Relaxed point defects in BiSe4RbPb2 (Pmm2)

Each is one defect in a periodic cell, named by the atoms that it adds and removes. Nearby atoms may have rearranged, and its site needn't be the most stable one. Unless it was free, the lattice is the bulk crystal's, which may come from another functional.

One Pb vacancy (Bi8Pb15Rb8Se32), relaxed in r2SCAN+rVV10:
63
Lattice="8.4814 -8.9146 0 0 -17.8291 0 16.9628 -17.8291 -12.8607" pbc="T T T"
Bi 21.096 -35.786 -12.68
Bi 21.011 -26.506 -12.572
Bi 16.638 -22.206 -12.571
Bi 21.026 -31.058 -12.5
Bi 16.852 -26.523 -12.542
Bi 21.051 -22.201 -12.486
Bi 16.863 -17.723 -12.443
Bi 16.933 -31.175 -12.337
Se 21.085 -35.655 -10.158
Se 21.009 -31.238 -9.964
Se 16.886 -26.727 -10.009
Se 21.002 -26.725 -10.046
Se 16.896 -22.142 -10.043
Se 21.016 -22.159 -9.946
Se 16.847 -17.797 -9.906
Se 16.917 -31.294 -9.792
Rb 14.762 -28.933 -9.083
Rb 14.76 -24.484 -9.119
Rb 14.599 -15.589 -9.054
Rb 18.935 -24.447 -8.984
Rb 14.658 -20.038 -9.035
Rb 18.968 -28.958 -8.934
Rb 19.012 -37.721 -8.704
Rb 19.079 -33.58 -8.745
Se 12.981 -29.18 -6.074
Pb 15.005 -22.348 -6.075
Pb 15.006 -31.127 -5.984
Pb 15 -26.727 -5.999
Se 12.865 -24.49 -5.982
Se 12.8 -20.161 -5.96
Pb 10.802 -17.832 -5.959
Se 8.61 -15.674 -5.968
Se 12.869 -15.613 -5.989
Se 8.552 -11.252 -5.974
Pb 10.836 -22.33 -5.949
Se 8.594 -20.024 -5.927
Pb 15.22 -17.936 -5.913
Pb 10.814 -13.431 -5.91
Se 9.253 -25.317 -5.562
Se 10.394 -26.496 -3.811
Se 6.446 -17.844 -3.252
Se 6.473 -13.425 -3.306
Se 10.662 -22.325 -3.219
Se 6.411 -22.21 -3.229
Pb 4.467 -20.076 -3.166
Se 10.743 -17.864 -3.216
Pb 4.426 -15.595 -3.177
Se 10.719 -13.397 -3.157
Pb 8.635 -11.135 -3.15
Se 6.439 -8.977 -3.173
Pb 8.655 -15.596 -3.06
Pb 4.423 -6.678 -3.097
Pb 8.706 -20.032 -3.036
Pb 4.469 -11.164 -3.036
Pb 8.66 -24.433 -2.749
Se 1.889 -19.594 -0.31
Se 5.931 -20.128 -0.169
Se 1.679 -15.562 -0.05
Se 6.48 -15.541 -0.098
Se 1.95 -6.867 -0.073
Se 5.903 -6.525 -0.058
Se 1.953 -11.372 -0.009
Se 6.132 -11.355 -0.046
